Computed properties of La2W4SiGe3C2 (I4mm)

La2W4SiGe3C2 was built from LaW2Si2C (P4/mmm; itself a constructed crystal) by replacing 75% of the Si by Ge in an ordered pattern.

We optimised the atoms and lattice with plane-wave r2SCAN in our DFT code, keeping the symmetry. For comparison we relaxed it with PBEsol (our DFT code) and the machine-learned potential PET-OMAD-S.

Computing times, on virtual CPUs of a shared AMD EPYC server
Method | k-points | One run
r2SCAN (our DFT code) | 6×6×6 | 71 s on 1 CPU
PBEsol (our DFT code) | 6×6×6 | 39 s on 1 CPU
MS1 (VASP) | 6×6×6 | not given
r2SCAN+SOC (our DFT code) | 6×6×6 | 81 s on 2 CPUs
PET-OMAD-S | n/a | under 1 s on 1 CPU
One run is the wall time to compute the 12-atom cell from scratch, at fixed geometry with those k-points, plus any analysis of its bands, orbitals and charges, which differs between methods.

The formation energy's elemental references include diamond-cubic C. The density of states is a broadened average over interpolated bands, and can be 20% or more from the value at the Fermi level itself.

The crystal is tetragonal (I4mm). Its primitive cell in POSCAR format:
La2W4SiGe3C2
1.0
-4.2431 4.2431 0
-4.2431 -4.2431 0
4.2431 0 5.6077
C Ge Si La W
2 3 1 2 4
Direct
0.247 0.247 0.494
0.747 0.747 0.494
0.1071 0.6071 0.2142
0.612 0.112 0.2241
0.39 0.89 0.78
0.8842 0.3842 0.7685
0.0006 0.0006 0.0011
0.5006 0.5006 0.0011
0.504 0.004 0.5057
0.0017 0.5017 0.5057
0.0017 0.004 0.5057
0.504 0.5017 0.5057

Property | r2SCAN | PBEsol | PET-OMAD-S
Formation energy (eV/atom) | −0.381 | −0.393 | −0.350
Volume per atom (Å³) | 16.83 | 16.48 | 16.56
Bulk modulus (GPa) | n/a | 183 | 156
Density of states within 0.4 eV of E_F (states/eV per atom) | 0.40 | 0.46 | n/a
Shear modulus (GPa) | n/a | 112 | 87
Debye temperature from elasticity (K) | n/a | 418 | 370

It has no band gap in r2SCAN.

At 0 K, r2SCAN finds no imaginary vibration at the zone centre.